Relaxed surfaces of Pd6ScHf (Fm-3m)

Miller indices refer to the conventional cell with roughly a = 7.9 Å. A slab's termination, or an adsorbate's site, needn't be the most stable one. Unless it was free, the lattice is the bulk crystal's, which may come from another functional.

A (111) slab (3 Hf, 18 Pd and 3 Sc atoms), relaxed in r2SCAN with the first 8 atoms held:
24
Lattice="5.6217 0 0 -2.8109 4.8685 0 0 0 26.4753" pbc="T T F"
Pd 0 1.623 12.09
Hf 2.811 1.623 12.09
Pd -1.405 4.057 12.09
Pd 1.405 4.057 12.09
Pd 1.405 0.811 14.385
Pd 4.216 0.811 14.385
Sc 0 3.246 14.385
Pd 2.811 3.246 14.385
Pd 1.398 0.807 7.508
Pd 4.224 0.807 7.508
Pd 2.811 3.254 7.508
Hf 0 3.246 7.639
Sc 0 0 9.735
Pd -1.403 2.435 9.793
Pd 1.403 2.435 9.793
Pd 0 4.866 9.793
Hf 0 0 16.737
Pd 2.811 0.002 16.674
Pd 1.407 2.433 16.674
Pd 4.215 2.433 16.674
Pd 0 1.614 18.947
Sc 2.811 1.623 18.867
Pd -1.413 4.062 18.947
Pd 1.413 4.062 18.947

A (110) slab (4 Hf, 24 Pd and 4 Sc atoms), relaxed in r2SCAN:
32
Lattice="5.6217 0 0 0 7.9503 0 0 0 26.2434" pbc="T T F"
Pd 1.377 2.026 7.639
Pd 4.244 2.026 7.639
Pd 2.811 4.013 8.947
Sc 0 0.044 8.982
Hf 0 3.893 9.037
Pd 2.811 7.932 8.962
Pd 1.387 5.958 10.233
Pd 4.235 5.958 10.233
Pd 1.409 1.98 10.343
Pd 4.213 1.98 10.343
Pd 0 3.988 11.728
Sc 2.811 4.007 11.701
Pd 0 7.927 11.718
Hf 2.811 7.905 11.695
Pd 1.408 1.983 13.119
Pd 4.214 1.983 13.119
Pd 1.403 5.958 13.124
Pd 4.219 5.958 13.124
Sc 0 0.032 14.542
Pd 2.811 0.013 14.515
Hf 0 3.93 14.548
Pd 2.811 3.952 14.525
Pd 1.402 5.955 15.901
Pd 4.22 5.955 15.901
Pd 1.424 1.982 16.01
Pd 4.198 1.982 16.01
Hf 2.811 7.868 17.207
Pd 0 0.038 17.297
Pd 0 3.957 17.281
Sc 2.811 4.02 17.262
Pd 1.433 6.001 18.604
Pd 4.188 6.001 18.604

A (331) slab (6 Hf, 36 Pd and 6 Sc atoms), relaxed in r2SCAN with the first 24 atoms held:
48
Lattice="5.6217 0 0 2.8109 12.2522 0 0 0 26.8555" pbc="T T F"
Pd 2.811 3.869 11.148
Hf 5.622 3.869 11.148
Pd 4.216 9.995 11.148
Pd 7.027 9.995 11.148
Sc 0 0 12.06
Pd 2.811 0 12.06
Pd 1.405 6.126 12.06
Pd 4.216 6.126 12.06
Pd 1.405 2.257 12.972
Pd 4.216 2.257 12.972
Hf 2.811 8.383 12.972
Pd 5.622 8.383 12.972
Sc 2.811 4.514 13.884
Pd 5.622 4.514 13.884
Pd 4.216 10.64 13.884
Pd 7.027 10.64 13.884
Hf 2.811 0.645 14.796
Pd 5.622 0.645 14.796
Pd 4.216 6.771 14.796
Pd 7.027 6.771 14.796
Pd 1.405 2.902 15.708
Pd 4.216 2.902 15.708
Pd 2.811 9.028 15.708
Sc 5.622 9.028 15.708
Pd 1.434 0.942 7.657
Pd 4.188 0.942 7.657
Sc 2.811 3.181 8.518
Pd 5.622 3.239 8.474
Pd 1.393 5.466 9.369
Pd 4.228 5.466 9.369
Pd 2.811 11.552 9.39
Hf 5.622 11.682 9.441
Pd 1.403 1.608 10.261
Pd 4.219 1.608 10.261
Sc 5.622 7.735 10.318
Pd 2.811 7.765 10.296
Hf 5.622 5.182 16.486
Pd 2.811 5.121 16.587
Pd 4.216 11.287 16.593
Pd 7.028 11.287 16.593
Sc 5.622 1.246 17.456
Pd 2.811 1.298 17.454
Pd 4.226 7.399 17.503
Pd 7.018 7.399 17.503
Hf 2.811 9.708 18.288
Pd 5.622 9.609 18.391
Pd 4.19 11.846 19.216
Pd 7.054 11.846 19.216

A (100) slab (3 Hf, 18 Pd and 3 Sc atoms), relaxed in r2SCAN with the first 8 atoms held:
24
Lattice="5.6217 0 0 0 5.6217 0 0 0 24.9379" pbc="T T F"
Hf 0 0 11.475
Pd 2.811 0 11.475
Pd 0 2.811 11.475
Sc 2.811 2.811 11.475
Pd 1.405 1.405 13.463
Pd 4.216 1.405 13.463
Pd 1.405 4.216 13.463
Pd 4.216 4.216 13.463
Sc 0 0 7.543
Pd 2.811 0 7.508
Pd 0 2.811 7.508
Hf 2.811 2.811 7.634
Pd 1.402 1.402 9.454
Pd 4.22 1.402 9.454
Pd 1.402 4.22 9.454
Pd 4.22 4.22 9.454
Sc 0 0 15.491
Pd 2.811 0 15.46
Pd 0 2.811 15.46
Hf 2.811 2.811 15.51
Pd 1.41 1.41 17.38
Pd 4.211 1.41 17.38
Pd 1.41 4.211 17.38
Pd 4.211 4.211 17.38
